Relaxed surfaces of W2Ti21O48 (Pmm2)

Miller indices refer to the conventional cell with roughly a = 19.6 Å, b = 6.5 Å, c = 5.9 Å. A slab's termination, or an adsorbate's site, needn't be the most stable one. Unless it was free, the lattice is the bulk crystal's, which may come from another functional.

A (010) slab with CH3 added as an adsorbate (CH3O96Ti42W4, net moment 1 μB), relaxed in r2SCAN+U with the first 42 atoms held:
146
Lattice="5.9569 0 0 0 19.6209 0 0 0 27.0991" pbc="T T F"
O 0.03 0.001 6.031
O 2.979 0.001 6.268
O 0.003 6.584 6.307
O 2.978 6.565 6.303
O 0.002 13.05 6.3
O 2.977 13.044 6.309
Ti 1.428 0.001 7.242
Ti 4.6 0.001 7.206
O 1.5 2.092 7.314
O 4.463 2.094 7.295
O 1.479 4.514 7.345
O 4.481 4.516 7.347
O 4.461 8.611 7.335
O 4.475 11.011 7.335
O 1.484 15.108 7.345
O 4.476 15.106 7.346
O 1.498 17.53 7.316
O 4.465 17.529 7.296
Ti 1.495 6.5 7.367
Ti 4.469 6.5 7.369
O 1.498 8.611 7.353
O 1.481 11.011 7.352
Ti 1.486 13.121 7.367
Ti 4.476 13.121 7.369
Ti 0.001 3.242 7.635
Ti 2.98 3.276 7.628
Ti 0 9.706 7.569
Ti 2.98 9.914 7.572
Ti 2.98 16.349 7.629
Ti 0 16.376 7.635
O 5.939 0.002 8.488
O 2.982 6.586 8.828
O 5.949 6.607 8.828
O 2.982 13.024 8.83
O 5.949 13.028 8.825
O 2.946 0 8.871
O 5.95 3.303 9.463
O 2.978 3.375 9.453
O 3.023 9.81 9.484
O 5.914 9.81 9.483
O 2.978 16.246 9.453
O 5.95 16.318 9.463
Ti 0.03 6.506 10.637
Ti 2.948 6.491 10.636
Ti 0.032 13.113 10.634
Ti 2.947 13.127 10.636
W 3.104 19.602 10.656
O 1.668 1.369 10.817
O 4.304 1.403 10.794
Ti 1.483 3.099 10.841
O 1.483 5.327 10.793
O 4.471 5.336 10.807
O 1.492 7.876 10.793
O 4.463 7.915 10.829
O 1.49 11.741 10.792
O 4.464 11.703 10.829
O 1.482 14.291 10.792
O 4.473 14.279 10.807
O 4.314 18.232 10.794
O 1.675 18.27 10.829
Ti 4.485 3.243 10.889
Ti 1.495 9.81 10.855
W 4.47 9.81 10.851
Ti 4.467 16.349 10.912
Ti 1.487 16.514 10.859
O 5.95 16.325 12.046
O 5.948 3.296 12.053
O 2.985 3.38 12.08
O 0.04 9.809 12.141
O 2.94 9.81 12.142
O 2.984 16.241 12.052
O 2.99 0.022 12.741
O 5.945 0 12.687
O 2.975 6.596 12.806
O 5.955 6.609 12.804
O 2.976 13.024 12.803
O 5.956 13.014 12.801
Ti 1.364 19.608 13.837
Ti 1.486 6.518 13.933
Ti 4.467 6.514 13.931
Ti 1.487 13.133 13.929
Ti 4.468 13.136 13.927
Ti 4.609 19.611 13.908
O 1.497 2.054 14.042
O 1.501 17.585 14.034
O 4.457 2.053 14.062
Ti 2.973 3.248 14.067
O 1.471 4.614 14.078
O 4.483 4.612 14.073
O 4.463 8.544 14.13
O 4.465 11.074 14.129
O 1.471 15.011 14.076
O 4.484 15.014 14.07
O 4.456 17.587 14.051
Ti 5.953 3.277 14.225
O 1.485 8.542 14.163
Ti 0.066 9.816 14.151
Ti 3.046 9.822 14.155
O 1.487 11.074 14.162
Ti 0 16.381 14.241
Ti 2.978 16.363 14.214
O 0.019 0.01 15.125
O 2.979 19.615 15.327
O 2.978 6.559 15.359
O 5.95 6.57 15.355
O 2.98 13.064 15.355
O 5.951 13.052 15.353
O 2.978 3.319 16.05
O 2.98 16.298 16.046
O 5.951 3.316 16.097
O 5.952 16.352 16.069
O 3.009 9.815 16.186
O 5.928 9.814 16.187
Ti 0.016 6.52 17.134
Ti 2.956 6.509 17.139
Ti 0.016 13.11 17.132
Ti 2.958 13.128 17.134
W 2.977 19.591 17.11
Ti 1.561 3.138 17.423
Ti 4.384 3.148 17.435
Ti 1.49 9.819 17.388
O 1.479 14.257 17.442
O 1.695 1.316 17.545
O 4.252 1.32 17.548
O 1.476 5.374 17.454
O 4.474 5.422 17.505
O 1.493 7.84 17.504
O 4.462 7.878 17.482
O 1.492 11.791 17.5
O 4.463 11.751 17.48
O 4.473 14.211 17.494
O 4.261 18.349 17.544
O 1.686 18.354 17.541
Ti 4.459 16.448 17.556
Ti 1.486 16.459 17.551
W 4.468 9.816 17.664
O 2.973 3.413 18.564
O 2.972 16.232 18.593
O 5.953 16.328 18.595
O 5.954 3.251 18.668
O 3.009 9.817 18.706
O 5.928 9.816 18.706
H 5.941 1.484 19.75
C 5.948 2.563 19.926
H 0.886 2.841 20.484
H 5.057 2.853 20.483

A (010) slab with CH3 added as an adsorbate (CH3O96Ti42W4, net moment 1 μB), relaxed in r2SCAN+U with the first 41 atoms held:
146
Lattice="5.9569 0 0 0 19.6209 0 0 0 27.0991" pbc="T T F"
O 3.008 9.811 6.031
O 5.919 9.811 6.039
O 5.953 3.362 6.194
O 2.969 3.458 6.2
O 2.97 16.164 6.2
O 5.953 16.259 6.194
O 1.685 1.284 7.114
O 4.264 1.285 7.099
W 4.458 9.811 7.072
O 1.685 18.34 7.109
O 4.264 18.331 7.109
Ti 1.485 3.135 7.236
Ti 4.457 3.139 7.228
O 4.473 5.474 7.18
O 1.493 7.851 7.176
O 4.459 7.89 7.248
O 4.459 11.732 7.247
O 1.492 11.771 7.176
O 4.473 14.148 7.18
Ti 1.483 16.489 7.235
Ti 4.456 16.478 7.229
O 1.475 5.414 7.263
O 1.474 14.207 7.263
Ti 1.483 9.81 7.352
W 2.978 0 7.485
Ti 0.016 6.522 7.511
Ti 2.954 6.496 7.509
Ti 0.017 13.098 7.511
Ti 2.954 13.125 7.509
O 2.996 9.811 8.568
O 5.941 9.811 8.572
O 5.948 3.301 8.71
O 2.981 3.358 8.72
O 2.98 16.261 8.72
O 5.95 16.319 8.71
O 2.979 0 9.291
O 2.976 6.592 9.336
O 5.952 6.604 9.335
O 2.976 13.029 9.336
O 5.952 13.017 9.335
O 0 0 9.4
Ti 2.975 3.261 10.52
Ti 5.954 3.267 10.509
Ti 2.971 9.814 10.535
Ti 5.943 9.807 10.537
Ti 2.975 16.36 10.52
Ti 5.954 16.354 10.509
Ti 4.613 0 10.64
O 1.488 8.555 10.594
O 4.467 8.557 10.609
O 1.49 11.066 10.594
O 4.465 11.064 10.61
Ti 1.352 0 10.717
O 1.5 2.02 10.669
O 4.447 2.019 10.656
O 1.467 4.61 10.668
O 4.48 4.608 10.673
O 1.467 15.011 10.669
O 4.48 15.013 10.674
O 1.501 17.6 10.669
O 4.447 17.601 10.656
Ti 1.485 6.509 10.77
Ti 4.465 6.505 10.766
Ti 1.485 13.112 10.77
Ti 4.465 13.116 10.766
O 5.946 -0.001 11.875
O 2.977 6.598 11.919
O 5.95 6.608 11.92
O 2.977 13.023 11.919
O 5.95 13.012 11.92
O 2.979 0 11.99
O 5.939 3.29 12.647
O 2.975 3.379 12.646
O 0.016 9.81 12.6
O 2.959 9.81 12.599
O 2.975 16.242 12.648
O 5.94 16.331 12.649
Ti 1.48 3.075 13.813
Ti 4.458 3.307 13.75
Ti 1.488 9.809 13.795
Ti 4.458 16.311 13.751
Ti 1.48 16.546 13.815
W 3.141 -0.001 13.935
O 1.656 1.344 13.917
O 4.309 1.397 13.936
O 4.467 5.335 13.942
W 4.465 9.81 13.869
O 4.468 14.286 13.944
O 4.309 18.223 13.936
O 1.656 18.277 13.918
O 1.478 5.33 13.966
O 1.486 7.87 13.956
O 4.46 7.923 13.968
O 4.46 11.697 13.968
O 1.487 11.75 13.956
O 1.478 14.29 13.968
Ti 0.034 6.507 14.14
Ti 2.934 6.497 14.141
Ti 0.034 13.112 14.14
Ti 2.934 13.122 14.141
O 5.948 3.299 15.188
O 2.972 3.361 15.208
O 0.027 9.811 15.224
O 2.945 9.809 15.224
O 2.972 16.259 15.211
O 5.948 16.326 15.192
O 2.955 0.002 15.882
O 2.974 6.563 15.964
O 5.95 6.568 15.965
O 5.95 13.048 15.965
O 2.974 13.054 15.964
O 5.921 19.613 16.053
Ti 2.975 3.273 16.982
Ti 5.951 3.267 16.974
Ti 2.975 16.34 16.985
Ti 5.951 16.355 16.978
Ti 1.391 0 17.143
Ti 0.001 9.814 17.055
Ti 2.971 9.802 17.056
O 1.487 2.049 17.281
O 4.462 2.057 17.328
O 4.47 4.514 17.34
O 4.472 15.102 17.339
O 1.49 17.568 17.292
O 4.46 17.559 17.34
Ti 4.605 -0.001 17.371
O 1.478 4.507 17.357
O 1.486 8.588 17.373
O 4.463 8.589 17.354
O 1.485 11.028 17.374
O 4.464 11.027 17.355
O 1.477 15.109 17.356
Ti 1.486 6.514 17.46
Ti 4.467 6.515 17.451
Ti 1.487 13.102 17.46
Ti 4.468 13.101 17.45
O 0.021 0.002 18.502
O 2.976 6.544 18.505
O 5.952 6.549 18.507
O 2.977 13.073 18.505
O 5.952 13.067 18.508
O 2.951 19.614 18.499
C 2.848 19.432 19.9
H 2.484 18.424 20.122
H 2.139 0.531 20.312
H 3.825 19.572 20.367

A (010) slab with CH3 added as an adsorbate (CH3O96Ti42W4, net moment 1 μB), relaxed in r2SCAN+U with the first 42 atoms held:
146
Lattice="5.9569 0 0 0 19.6209 0 0 0 27.0991" pbc="T T F"
O 0.03 0.001 6.031
O 2.979 0.001 6.268
O 0.003 6.584 6.307
O 2.978 6.565 6.303
O 0.002 13.05 6.3
O 2.977 13.044 6.309
Ti 1.428 0.001 7.242
Ti 4.6 0.001 7.206
O 1.5 2.092 7.314
O 4.463 2.094 7.295
O 1.479 4.514 7.345
O 4.481 4.516 7.347
O 4.461 8.611 7.335
O 4.475 11.011 7.335
O 1.484 15.108 7.345
O 4.476 15.106 7.346
O 1.498 17.53 7.316
O 4.465 17.529 7.296
Ti 1.495 6.5 7.367
Ti 4.469 6.5 7.369
O 1.498 8.611 7.353
O 1.481 11.011 7.352
Ti 1.486 13.121 7.367
Ti 4.476 13.121 7.369
Ti 0.001 3.242 7.635
Ti 2.98 3.276 7.628
Ti 0 9.706 7.569
Ti 2.98 9.914 7.572
Ti 2.98 16.349 7.629
Ti 0 16.376 7.635
O 5.939 0.002 8.488
O 2.982 6.586 8.828
O 5.949 6.607 8.828
O 2.982 13.024 8.83
O 5.949 13.028 8.825
O 2.946 0 8.871
O 5.95 3.303 9.463
O 2.978 3.375 9.453
O 3.023 9.81 9.484
O 5.914 9.81 9.483
O 2.978 16.246 9.453
O 5.95 16.318 9.463
Ti 0.033 6.512 10.636
Ti 2.944 6.499 10.635
Ti 0.028 13.118 10.634
Ti 2.946 13.13 10.636
W 3.111 0.025 10.655
O 1.675 1.353 10.828
O 4.316 1.394 10.792
O 1.482 5.332 10.793
O 4.473 5.342 10.808
O 1.493 7.88 10.792
O 4.463 7.918 10.831
W 4.47 9.812 10.846
O 1.489 11.742 10.792
O 4.463 11.706 10.831
O 1.48 14.292 10.793
O 4.472 14.283 10.807
Ti 1.486 16.529 10.839
O 4.306 18.221 10.793
O 1.668 18.256 10.815
Ti 1.486 3.106 10.856
Ti 4.467 3.283 10.914
Ti 1.494 9.816 10.866
Ti 4.444 16.377 10.894
O 5.95 3.298 12.047
O 2.984 3.382 12.053
O 0.039 9.811 12.141
O 2.941 9.812 12.143
O 2.982 16.239 12.064
O 5.943 16.33 12.07
O 5.943 -0.002 12.685
O 2.99 19.607 12.738
O 2.976 6.6 12.806
O 5.956 6.611 12.805
O 2.974 13.024 12.804
O 5.955 13.013 12.802
Ti 1.366 0.017 13.832
Ti 4.608 0.014 13.909
Ti 1.487 6.492 13.931
Ti 4.468 6.487 13.928
Ti 1.484 13.104 13.93
Ti 4.467 13.112 13.927
O 1.501 2.038 14.033
O 1.506 17.569 14.04
O 4.456 2.036 14.052
O 1.471 4.614 14.077
O 4.484 4.611 14.07
O 4.465 8.553 14.134
O 4.463 11.078 14.131
O 1.465 15.009 14.077
O 4.485 15.01 14.069
Ti 0.002 16.384 14.096
O 4.449 17.571 14.061
Ti 0 3.243 14.24
Ti 2.977 3.26 14.213
O 1.487 8.551 14.166
Ti 0.043 9.802 14.156
Ti 3.026 9.808 14.158
O 1.485 11.08 14.163
Ti 2.978 16.338 14.191
O 0.02 19.611 15.122
O 2.977 0.006 15.327
O 2.98 6.561 15.357
O 5.951 6.572 15.356
O 2.978 13.067 15.353
O 5.95 13.052 15.354
O 2.98 3.325 16.046
O 5.951 3.27 16.068
O 2.978 16.255 16.074
O 5.95 16.377 16.061
O 3.007 9.816 16.19
O 5.928 9.817 16.189
W 2.974 0.026 17.107
Ti 0.015 6.517 17.135
Ti 2.957 6.499 17.136
Ti 0.016 13.105 17.132
Ti 2.956 13.132 17.131
O 1.478 5.369 17.445
Ti 1.487 9.813 17.386
O 1.476 14.263 17.44
Ti 1.421 16.495 17.423
Ti 4.52 16.49 17.43
O 1.684 1.264 17.534
O 4.258 1.269 17.538
Ti 1.483 3.159 17.549
O 4.471 5.415 17.497
O 1.491 7.839 17.502
O 4.462 7.88 17.483
O 1.492 11.795 17.504
O 4.461 11.753 17.484
O 4.472 14.216 17.493
O 4.244 18.296 17.549
Ti 4.456 3.168 17.554
O 1.704 18.299 17.55
W 4.464 9.815 17.67
O 5.951 3.29 18.592
O 2.97 3.385 18.59
O 5.953 16.343 18.56
O 3.007 9.817 18.712
O 5.925 9.818 18.709
O 2.97 16.2 18.672
C 2.969 16.712 20.007
H 3.782 17.43 20.132
H 2.015 17.198 20.216
H 3.113 15.882 20.701

A (010) slab with CH3 added as an adsorbate (CH3O96Ti42W4, net moment 1 μB), relaxed in r2SCAN+U with the first 42 atoms held:
146
Lattice="5.9569 0 0 0 19.6209 0 0 0 27.0991" pbc="T T F"
O 0.03 0.001 6.031
O 2.979 0.001 6.268
O 0.003 6.584 6.307
O 2.978 6.565 6.303
O 0.002 13.05 6.3
O 2.977 13.044 6.309
Ti 1.428 0.001 7.242
Ti 4.6 0.001 7.206
O 1.5 2.092 7.314
O 4.463 2.094 7.295
O 1.479 4.514 7.345
O 4.481 4.516 7.347
O 4.461 8.611 7.335
O 4.475 11.011 7.335
O 1.484 15.108 7.345
O 4.476 15.106 7.346
O 1.498 17.53 7.316
O 4.465 17.529 7.296
Ti 1.495 6.5 7.367
Ti 4.469 6.5 7.369
O 1.498 8.611 7.353
O 1.481 11.011 7.352
Ti 1.486 13.121 7.367
Ti 4.476 13.121 7.369
Ti 0.001 3.242 7.635
Ti 2.98 3.276 7.628
Ti 0 9.706 7.569
Ti 2.98 9.914 7.572
Ti 2.98 16.349 7.629
Ti 0 16.376 7.635
O 5.939 0.002 8.488
O 2.982 6.586 8.828
O 5.949 6.607 8.828
O 2.982 13.024 8.83
O 5.949 13.028 8.825
O 2.946 0 8.871
O 5.95 3.303 9.463
O 2.978 3.375 9.453
O 3.023 9.81 9.484
O 5.914 9.81 9.483
O 2.978 16.246 9.453
O 5.95 16.318 9.463
Ti 0.031 6.506 10.634
Ti 2.948 6.493 10.633
Ti 0.029 13.115 10.634
Ti 2.946 13.129 10.635
W 3.102 -0.001 10.654
O 1.671 1.36 10.832
O 4.308 1.396 10.801
O 1.483 5.332 10.793
O 4.473 5.343 10.807
O 1.493 7.882 10.794
O 4.464 7.918 10.838
W 4.47 9.811 10.84
O 1.489 11.739 10.789
O 4.463 11.703 10.833
O 1.48 14.288 10.797
O 4.472 14.278 10.811
O 4.308 18.23 10.798
O 1.67 18.268 10.828
Ti 1.486 3.102 10.856
Ti 4.469 3.255 10.91
Ti 1.495 9.812 10.868
Ti 4.461 16.364 10.909
Ti 1.482 16.523 10.855
O 5.951 3.304 12.053
O 2.987 3.385 12.068
O 0.038 9.812 12.142
O 2.942 9.813 12.144
O 2.981 16.241 12.058
O 5.946 16.329 12.052
O 5.942 19.61 12.69
O 2.99 0 12.754
O 0.003 6.602 12.804
O 2.976 6.594 12.806
O 2.972 13.011 12.805
O 5.954 13 12.803
Ti 1.366 19.615 13.832
Ti 1.489 6.498 13.926
Ti 4.47 6.49 13.922
Ti 1.484 13.12 13.926
Ti 4.465 13.128 13.922
Ti 4.611 19.612 13.912
O 1.508 2.044 14.036
O 4.463 2.039 14.043
O 1.499 17.58 14.048
O 1.484 4.614 14.105
O 4.485 4.613 14.081
O 4.465 8.544 14.13
Ti 0.052 9.811 14.145
Ti 3.036 9.806 14.148
O 4.464 11.069 14.141
O 1.465 15 14.066
O 4.48 15.002 14.057
O 4.449 17.581 14.07
Ti 0.007 3.246 14.23
Ti 2.988 3.241 14.178
O 1.486 8.541 14.166
O 1.485 11.071 14.175
Ti 2.972 16.355 14.196
Ti 5.954 16.373 14.221
O 0.02 0.013 15.13
O 2.972 0.039 15.35
O 2.984 6.572 15.36
O 5.949 6.581 15.356
O 2.977 13.062 15.36
O 5.946 13.051 15.359
O 2.965 16.257 16.038
O 3.035 3.269 16.069
O 5.95 3.266 16.071
O 5.944 16.314 16.059
O 3.01 9.804 16.195
O 5.922 9.804 16.197
Ti 0.023 6.538 17.127
Ti 2.948 6.524 17.132
Ti 0.002 13.094 17.131
Ti 2.961 13.115 17.133
W 2.885 19.559 17.123
O 1.476 5.376 17.418
Ti 1.489 9.829 17.372
O 1.717 1.323 17.545
Ti 1.469 3.186 17.527
O 4.472 5.408 17.491
O 1.49 7.834 17.501
O 4.461 7.866 17.5
O 4.459 11.746 17.484
O 1.488 11.782 17.498
O 1.472 14.244 17.463
O 4.467 14.201 17.497
Ti 1.474 16.359 17.537
Ti 4.447 16.452 17.515
O 1.648 18.321 17.505
O 4.235 18.327 17.475
Ti 4.415 3.319 17.558
W 4.466 9.806 17.679
O 4.25 1.211 17.938
O 5.938 3.325 18.579
O 2.954 3.475 18.603
O 2.963 16.232 18.577
O 5.942 16.328 18.577
O 3.005 9.81 18.714
O 5.926 9.811 18.714
H 5.848 0.308 18.918
C 4.881 0.748 19.162
H 4.253 19.611 19.637
H 4.995 1.594 19.835

A (010) slab with CH3 added as an adsorbate (CH3O96Ti42W4, net moment 1 μB), relaxed in r2SCAN+U with the first 42 atoms held:
146
Lattice="5.9569 0 0 0 19.6209 0 0 0 27.0991" pbc="T T F"
O 0.03 0.001 6.031
O 2.979 0.001 6.268
O 0.003 6.584 6.307
O 2.978 6.565 6.303
O 0.002 13.05 6.3
O 2.977 13.044 6.309
Ti 1.428 0.001 7.242
Ti 4.6 0.001 7.206
O 1.5 2.092 7.314
O 4.463 2.094 7.295
O 1.479 4.514 7.345
O 4.481 4.516 7.347
O 4.461 8.611 7.335
O 4.475 11.011 7.335
O 1.484 15.108 7.345
O 4.476 15.106 7.346
O 1.498 17.53 7.316
O 4.465 17.529 7.296
Ti 1.495 6.5 7.367
Ti 4.469 6.5 7.369
O 1.498 8.611 7.353
O 1.481 11.011 7.352
Ti 1.486 13.121 7.367
Ti 4.476 13.121 7.369
Ti 0.001 3.242 7.635
Ti 2.98 3.276 7.628
Ti 0 9.706 7.569
Ti 2.98 9.914 7.572
Ti 2.98 16.349 7.629
Ti 0 16.376 7.635
O 5.939 0.002 8.488
O 2.982 6.586 8.828
O 5.949 6.607 8.828
O 2.982 13.024 8.83
O 5.949 13.028 8.825
O 2.946 0 8.871
O 5.95 3.303 9.463
O 2.978 3.375 9.453
O 3.023 9.81 9.484
O 5.914 9.81 9.483
O 2.978 16.246 9.453
O 5.95 16.318 9.463
Ti 0.03 6.506 10.634
Ti 2.947 6.493 10.633
Ti 0.029 13.114 10.633
Ti 2.945 13.128 10.634
W 3.106 0 10.653
O 1.671 1.359 10.831
O 4.308 1.396 10.801
O 1.483 5.332 10.794
O 4.473 5.343 10.809
O 1.492 7.881 10.793
O 4.463 7.917 10.833
W 4.47 9.811 10.846
O 1.489 11.74 10.79
O 4.463 11.703 10.83
O 1.48 14.288 10.796
O 4.471 14.278 10.811
O 4.307 18.229 10.799
O 1.67 18.268 10.828
Ti 1.487 3.101 10.854
Ti 4.47 3.258 10.912
Ti 1.493 9.811 10.86
Ti 4.462 16.361 10.91
Ti 1.483 16.524 10.853
O 5.951 3.304 12.053
O 2.986 3.384 12.07
O 0.038 9.811 12.142
O 2.94 9.812 12.143
O 2.98 16.241 12.059
O 5.945 16.329 12.053
O 5.938 19.611 12.69
O 2.989 0.002 12.754
O 0.002 6.605 12.804
O 2.975 6.597 12.805
O 2.97 13.012 12.804
O 5.952 13.001 12.802
Ti 1.364 19.616 13.829
Ti 1.488 6.5 13.926
Ti 4.468 6.492 13.921
Ti 1.481 13.12 13.925
Ti 4.463 13.128 13.921
Ti 4.608 19.612 13.916
O 1.507 2.046 14.036
O 4.462 2.042 14.044
O 1.498 17.581 14.048
O 1.484 4.615 14.103
O 4.484 4.615 14.081
O 4.463 8.547 14.13
Ti 0.032 9.811 14.146
Ti 3.016 9.808 14.149
O 4.462 11.069 14.138
O 1.463 15 14.065
O 4.479 15.002 14.057
O 4.447 17.582 14.069
Ti 0.006 3.249 14.23
Ti 2.986 3.242 14.177
O 1.485 8.544 14.165
O 1.484 11.071 14.171
Ti 2.969 16.354 14.194
Ti 5.951 16.374 14.219
O 0.019 0.014 15.131
O 2.968 0.044 15.351
O 2.983 6.573 15.359
O 5.949 6.583 15.355
O 5.944 13.049 15.359
O 2.974 13.061 15.36
O 2.964 16.256 16.036
O 3.033 3.272 16.069
O 5.95 3.269 16.071
O 5.939 16.314 16.058
O 3.004 9.807 16.196
O 5.922 9.807 16.195
Ti 0.021 6.539 17.124
Ti 2.947 6.525 17.128
Ti 2.954 13.116 17.133
Ti 5.955 13.095 17.131
W 2.879 19.563 17.124
O 1.476 5.377 17.414
Ti 1.482 9.83 17.375
Ti 1.474 3.191 17.526
O 4.471 5.41 17.489
O 1.488 7.835 17.502
O 4.459 7.87 17.493
O 4.454 11.746 17.482
O 1.484 11.785 17.502
O 1.465 14.246 17.458
O 4.461 14.2 17.501
Ti 1.457 16.364 17.535
Ti 4.43 16.445 17.517
O 1.638 18.325 17.499
O 4.22 18.324 17.478
O 1.719 1.328 17.554
Ti 4.417 3.321 17.558
W 4.459 9.809 17.678
O 4.261 1.208 17.93
O 5.94 3.34 18.578
O 2.956 3.479 18.602
O 2.95 16.23 18.576
O 5.932 16.33 18.577
O 3.002 9.81 18.715
O 5.921 9.812 18.713
H 5.772 0.097 18.823
C 4.924 0.71 19.122
H 4.226 0.103 19.706
H 5.244 1.558 19.719

A (010) slab with CH3 added as an adsorbate (CH3O96Ti42W4, net moment 1 μB), relaxed in r2SCAN+U with the first 41 atoms held:
146
Lattice="5.9569 0 0 0 19.6209 0 0 0 27.0991" pbc="T T F"
O 3.008 9.811 6.031
O 5.919 9.811 6.039
O 5.953 3.362 6.194
O 2.969 3.458 6.2
O 2.97 16.164 6.2
O 5.953 16.259 6.194
O 1.685 1.284 7.114
O 4.264 1.285 7.099
W 4.458 9.811 7.072
O 1.685 18.34 7.109
O 4.264 18.331 7.109
Ti 1.485 3.135 7.236
Ti 4.457 3.139 7.228
O 4.473 5.474 7.18
O 1.493 7.851 7.176
O 4.459 7.89 7.248
O 4.459 11.732 7.247
O 1.492 11.771 7.176
O 4.473 14.148 7.18
Ti 1.483 16.489 7.235
Ti 4.456 16.478 7.229
O 1.475 5.414 7.263
O 1.474 14.207 7.263
Ti 1.483 9.81 7.352
W 2.978 0 7.485
Ti 0.016 6.522 7.511
Ti 2.954 6.496 7.509
Ti 0.017 13.098 7.511
Ti 2.954 13.125 7.509
O 2.996 9.811 8.568
O 5.941 9.811 8.572
O 5.948 3.301 8.71
O 2.981 3.358 8.72
O 2.98 16.261 8.72
O 5.95 16.319 8.71
O 2.979 0 9.291
O 2.976 6.592 9.336
O 5.952 6.604 9.335
O 2.976 13.029 9.336
O 5.952 13.017 9.335
O 0 0 9.4
Ti 2.975 3.261 10.52
Ti 5.953 3.266 10.509
Ti 2.981 9.813 10.535
Ti 5.953 9.807 10.536
Ti 2.975 16.359 10.52
Ti 5.954 16.355 10.508
Ti 4.617 0 10.628
O 1.486 8.555 10.593
O 4.465 8.557 10.609
O 1.488 11.066 10.595
O 4.464 11.064 10.61
Ti 1.358 0 10.731
O 1.501 2.021 10.67
O 4.447 2.02 10.654
O 1.468 4.611 10.668
O 4.48 4.609 10.674
O 1.468 15.01 10.669
O 4.48 15.012 10.674
O 1.501 17.6 10.671
O 4.447 17.6 10.655
Ti 1.485 6.508 10.77
Ti 4.465 6.505 10.765
Ti 1.485 13.112 10.77
Ti 4.465 13.116 10.765
O 5.945 0 11.875
O 2.977 6.598 11.919
O 5.95 6.608 11.92
O 2.977 13.023 11.919
O 5.951 13.013 11.921
O 2.974 0.001 11.991
O 5.94 3.289 12.647
O 2.976 3.378 12.646
O 0.015 9.809 12.6
O 2.957 9.809 12.598
O 2.976 16.24 12.649
O 5.94 16.33 12.65
Ti 4.458 3.309 13.747
Ti 1.48 3.074 13.814
Ti 1.487 9.809 13.796
Ti 4.458 16.311 13.75
Ti 1.481 16.546 13.817
W 3.145 0 13.937
O 1.658 1.345 13.918
O 4.313 1.396 13.935
O 4.468 5.334 13.941
W 4.464 9.809 13.867
O 4.469 14.286 13.945
O 4.311 18.224 13.934
O 1.66 18.275 13.918
O 1.479 5.329 13.966
O 1.488 7.869 13.957
O 4.461 7.922 13.968
O 1.488 11.749 13.955
O 4.461 11.696 13.967
O 1.479 14.29 13.97
Ti 0.035 6.506 14.139
Ti 2.935 6.497 14.139
Ti 0.035 13.111 14.14
Ti 2.935 13.122 14.14
O 5.947 3.298 15.189
O 2.973 3.361 15.208
O 0.026 9.809 15.223
O 2.944 9.808 15.224
O 2.973 16.26 15.211
O 5.947 16.327 15.194
O 2.957 0.003 15.881
O 2.975 6.56 15.963
O 5.951 6.565 15.964
O 5.951 13.045 15.965
O 2.975 13.052 15.963
O 5.922 19.591 16.051
Ti 2.974 3.269 16.981
Ti 5.95 3.264 16.973
Ti 2.975 16.335 16.985
Ti 5.951 16.355 16.98
Ti 0 9.806 17.055
Ti 2.97 9.805 17.055
Ti 1.387 19.619 17.154
O 1.486 2.042 17.274
O 4.459 2.048 17.32
O 4.47 4.508 17.341
O 4.472 15.1 17.339
O 1.491 17.565 17.297
O 4.457 17.557 17.346
O 1.476 4.502 17.356
Ti 4.464 6.511 17.449
O 1.485 8.585 17.371
O 4.463 8.586 17.353
O 1.485 11.025 17.373
O 4.463 11.024 17.355
Ti 4.465 13.099 17.449
O 1.475 15.107 17.357
Ti 4.602 19.618 17.36
Ti 1.483 6.511 17.458
Ti 1.483 13.099 17.458
O 0.022 0.004 18.499
O 2.975 6.54 18.503
O 5.95 6.545 18.505
O 2.975 13.072 18.504
O 5.951 13.064 18.506
O 2.951 19.595 18.506
H 2.751 18.075 19.897
C 2.878 19.162 19.853
H 2.021 0.007 20.341
H 3.796 19.429 20.381
